Relaxed crystal structures

CaFe2S4 (C2/c), relaxed in r2SCAN:
{"group": "C2/c", "cell": {"a": 12.521, "b": 7.963, "c": 6.629, "beta": 95.98}, "sites": [["Ca", "4e", 0, 0.3664, 0.25], ["Fe", "8f", 0.3082, 0.389, 0.9445], ["S", "8f", 0.373, 0.1446, 0.0799], ["S", "8f", 0.3576, 0.6063, 0.1353]]}

CaFe2Se4 (C2/c), relaxed in r2SCAN:
{"group": "C2/c", "cell": {"a": 13.133, "b": 8.343, "c": 6.832, "beta": 95.16}, "sites": [["Ca", "4e", 0, 0.3654, 0.25], ["Fe", "8f", 0.3081, 0.3859, 0.9399], ["Se", "8f", 0.3746, 0.1459, 0.089], ["Se", "8f", 0.3573, 0.6139, 0.1201]]}

CaFe2S4 (C2/c), relaxed in r2SCAN:
{"group": "C2/c", "cell": {"a": 12.941, "b": 7.802, "c": 6.645, "beta": 108.96}, "sites": [["Ca", "4e", 0, 0.3424, 0.25], ["Fe", "8f", 0.3142, 0.3825, 0.1193], ["S", "8f", 0.3706, 0.1313, 0.0211], ["S", "8f", 0.3687, 0.6018, 0.9686]]}

CaFe2S4 (Pmna), relaxed in r2SCAN:
{"group": "Pmna", "cell": {"a": 7.179, "b": 6.729, "c": 6.827}, "sites": [["Ca", "2a", 0, 0, 0], ["Fe", "4h", 0, 0.3485, 0.3767], ["S", "4g", 0.25, 0.1885, 0.25], ["S", "4h", 0, 0.3342, 0.698]]}

CaFe2S4 (P21/c), relaxed in r2SCAN:
{"group": "P2_1/c", "cell": {"a": 7.105, "b": 7.092, "c": 6.699, "beta": 110.42}, "sites": [["Ca", "2a", 0, 0, 0], ["Fe", "4e", 0.3593, 0.1248, 0.5072], ["S", "4e", 0.2049, 0.1717, 0.7424], ["S", "4e", 0.311, 0.6617, 0.868]]}

CaFe2O2S2 (C2/c), relaxed in r2SCAN:
{"group": "C2/c", "cell": {"a": 12.219, "b": 8.16, "c": 5.521, "beta": 77.02}, "sites": [["Ca", "4e", 0, 0.8449, 0.25], ["Fe", "8f", 0.3117, 0.3833, 0.9025], ["S", "8f", 0.3746, 0.1387, -0.0109], ["O", "8f", 0.3766, 0.5332, 0.0895]]}

CaFe2O2S2 (P21/c), relaxed in r2SCAN:
{"group": "P2_1/c", "cell": {"a": 5.947, "b": 7.68, "c": 5.558, "beta": 91.98}, "sites": [["Ca", "2d", 0.5, 0, 0.5], ["Fe", "4e", 0.1208, 0.1424, -0.0787], ["S", "4e", 0.258, 0.8871, 0.0634], ["O", "4e", 0.2203, 0.3208, 0.1177]]}

CaFe2O2Se2 (P21/c), relaxed in r2SCAN:
{"group": "P2_1/c", "cell": {"a": 6.146, "b": 8.063, "c": 5.519, "beta": 87.17}, "sites": [["Ca", "2d", 0.5, 0, 0.5], ["Fe", "4e", 0.1232, 0.1492, 0.9178], ["Se", "4e", 0.265, 0.8897, 0.0458], ["O", "4e", 0.2212, 0.3202, 0.1026]]}
